Relaxed crystal structures

Rb6Co2O7 (P21/c), relaxed in r2SCAN:
{"group": "P2_1/c", "cell": {"a": 6.858, "b": 9.413, "c": 11.474, "beta": 124.85}, "sites": [["Rb", "4e", 0.0846, 0.2084, 0.2138], ["Rb", "4e", 0.3038, 0.5264, 0.0589], ["Rb", "4e", 0.4484, 0.1487, 0.0771], ["Co", "4e", 0.1802, 0.6381, 0.6323], ["O", "2a", 0, 0, 0], ["O", "4e", 0.0017, 0.2072, 0.4299], ["O", "4e", 0.241, 0.5873, 0.7992], ["O", "4e", 0.4476, 0.6621, 0.6416]]}

CoCO3 (R-3c), relaxed in r2SCAN:
{"group": "R-3c", "cell": {"a": 4.655, "c": 14.797}, "sites": [["Co", "6b", 0, 0, 0], ["C", "6a", 0, 0, 0.25], ["O", "18e", 0.2762, 0, 0.25]]}

KCoO2 (I-42d), relaxed in r2SCAN:
{"group": "I-42d", "cell": {"a": 5.774, "c": 7.005}, "sites": [["Co", "4a", 0, 0, 0], ["K", "4b", 0, 0, 0.5], ["O", "8d", 0.1258, 0.25, 0.125]]}

CoTeO4 (P21/c), relaxed in r2SCAN:
{"group": "P2_1/c", "cell": {"a": 6.181, "b": 4.66, "c": 5.579, "beta": 123.9}, "sites": [["Co", "2a", 0, 0, 0], ["Te", "2b", 0.5, 0, 0], ["O", "4e", 0.1722, 0.3168, 0.3097], ["O", "4e", 0.6478, 0.2818, 0.32]]}

Co2O(PO4) (C2/c), relaxed in r2SCAN:
{"group": "C2/c", "cell": {"a": 7.519, "b": 7.526, "c": 6.991, "beta": 119.94}, "sites": [["Co", "4a", 0, 0, 0], ["Co", "4c", 0.25, 0.25, 0], ["P", "4e", 0, 0.3831, 0.25], ["O", "4e", 0, 0.8983, 0.25], ["O", "8f", 0.0365, 0.2629, 0.0958], ["O", "8f", 0.812, 0.5049, 0.1305]]}

Co2O(SO4) (C2/m), relaxed in r2SCAN:
{"group": "C2/m", "cell": {"a": 13.002, "b": 5.456, "c": 5.526, "beta": 114.61}, "sites": [["Co", "2a", 0, 0, 0], ["Co", "2c", 0, 0, 0.5], ["Co", "4e", 0.25, 0.25, 0], ["S", "4i", 0.3735, 0, 0.6277], ["O", "4i", 0.1242, 0, 0.8763], ["O", "4i", 0.2974, 0, 0.3423], ["O", "4i", 0.3109, 0, 0.7991], ["O", "8j", 0.0568, 0.2755, 0.3095]]}

CoOF (Pmn21), relaxed in r2SCAN:
{"group": "Pmn2_1", "cell": {"a": 3.022, "b": 4.517, "c": 4.535}, "sites": [["Co", "2a", 0, 0.7903, 0], ["O", "2a", 0, 0.0515, 0.2879], ["F", "2a", 0, 0.4571, 0.6899]]}

CoSb2O4 (P42/mbc), relaxed in HSE06:
{"group": "P4_2/mbc", "cell": {"a": 8.562, "c": 5.968}, "sites": [["Co", "4d", 0, 0.5, 0.25], ["Sb", "8h", 0.1763, 0.1657, 0], ["O", "8h", 0.0999, 0.6359, 0], ["O", "8g", 0.6798, 0.1798, 0.25]]}

Co2O(AsO4) (C2/c), relaxed in r2SCAN:
{"group": "C2/c", "cell": {"a": 7.739, "b": 7.753, "c": 7.068, "beta": 119.69}, "sites": [["Co", "4a", 0, 0, 0], ["Co", "4c", 0.25, 0.25, 0], ["As", "4e", 0, 0.3875, 0.25], ["O", "4e", 0, 0.9101, 0.25], ["O", "8f", 0.0259, 0.2613, 0.0723], ["O", "8f", 0.8008, 0.5196, 0.1386]]}

Co3O2F4 (P42/mnm), relaxed in r2SCAN:
{"group": "P4_2/mnm", "cell": {"a": 4.594, "c": 9.021}, "sites": [["Co", "2a", 0, 0, 0], ["Co", "4e", 0, 0, 0.3561], ["O", "4f", 0.2827, 0.2827, 0], ["F", "8j", 0.3036, 0.3036, 0.3258]]}

Fe3O2F4 (P42/mnm), relaxed in r2SCAN:
{"group": "P4_2/mnm", "cell": {"a": 4.619, "c": 9.336}, "sites": [["Fe", "2a", 0, 0, 0], ["Fe", "4e", 0, 0, 0.355], ["O", "4f", 0.2915, 0.2915, 0], ["F", "8j", 0.3013, 0.3013, 0.3229]]}

Co2O(PO4) (P4122), relaxed in r2SCAN:
{"group": "P4_122", "cell": {"a": 5.327, "c": 12.123}, "sites": [["Co", "4a", 0, 0.2333, 0], ["Co", "4b", 0.5, 0.2346, 0], ["P", "4c", 0.2624, 0.2624, 0.375], ["O", "4c", 0.7739, 0.7739, 0.375], ["O", "8d", 0.2574, 0.9767, 0.055], ["O", "8d", 0.2571, 0.4932, 0.0579]]}

CoFeO3 (R3c), relaxed in r2SCANh:
{"group": "R3c", "cell": {"a": 4.91, "c": 13.198}, "sites": [["Fe", "6a", 0, 0, 0.355], ["Co", "6a", 0, 0, 0.1508], ["O", "18b", 0.2941, -0.0179, 0.2448]]}

ZnCoO2 (Pna21), relaxed in r2SCANh:
{"group": "Pna2_1", "cell": {"a": 5.591, "b": 6.468, "c": 5.204}, "sites": [["Co", "4a", 0.0829, 0.125, 0], ["Zn", "4a", 0.0827, 0.6249, 0.0002], ["O", "4a", 0.084, 0.1256, 0.3806], ["O", "4a", 0.0833, 0.6244, 0.3793]]}

CoSO4 (Pnma), relaxed in r2SCANh:
{"group": "Pnma", "cell": {"a": 8.594, "b": 6.672, "c": 4.732}, "sites": [["Co", "4a", 0, 0, 0], ["S", "4c", 0.1789, 0.25, 0.4771], ["O", "4c", 0.1243, 0.25, 0.7737], ["O", "4c", 0.353, 0.25, 0.4624], ["O", "8d", 0.1257, 0.0668, 0.3388]]}

Co3O2F4 (P21), relaxed in r2SCAN:
{"group": "P2_1", "cell": {"a": 5.495, "b": 4.567, "c": 7.65, "beta": 92.4}, "sites": [["Co", "2a", 0.0654, 0, 0.3515], ["Co", "2a", 0.2765, 0.4891, 0.9973], ["Co", "2a", 0.4051, 0.0439, 0.6746], ["O", "2a", 0.116, 0.2205, 0.5684], ["O", "2a", 0.4523, 0.2176, 0.9003], ["F", "2a", 0.0543, 0.8122, 0.0969], ["F", "2a", 0.2147, 0.714, 0.7712], ["F", "2a", 0.2779, 0.3094, 0.2399], ["F", "2a", 0.3825, 0.8249, 0.4413]]}

Co2O(PO4) (C2/c), relaxed in HSE06:
{"group": "C2/c", "cell": {"a": 7.535, "b": 7.565, "c": 6.999, "beta": 119.91}, "sites": [["Co", "4a", 0, 0, 0], ["Co", "4c", 0.25, 0.25, 0], ["P", "4e", 0, 0.38, 0.25], ["O", "4e", 0, 0.9061, 0.25], ["O", "8f", 0.0345, 0.26, 0.0949], ["O", "8f", 0.8124, 0.5006, 0.132]]}
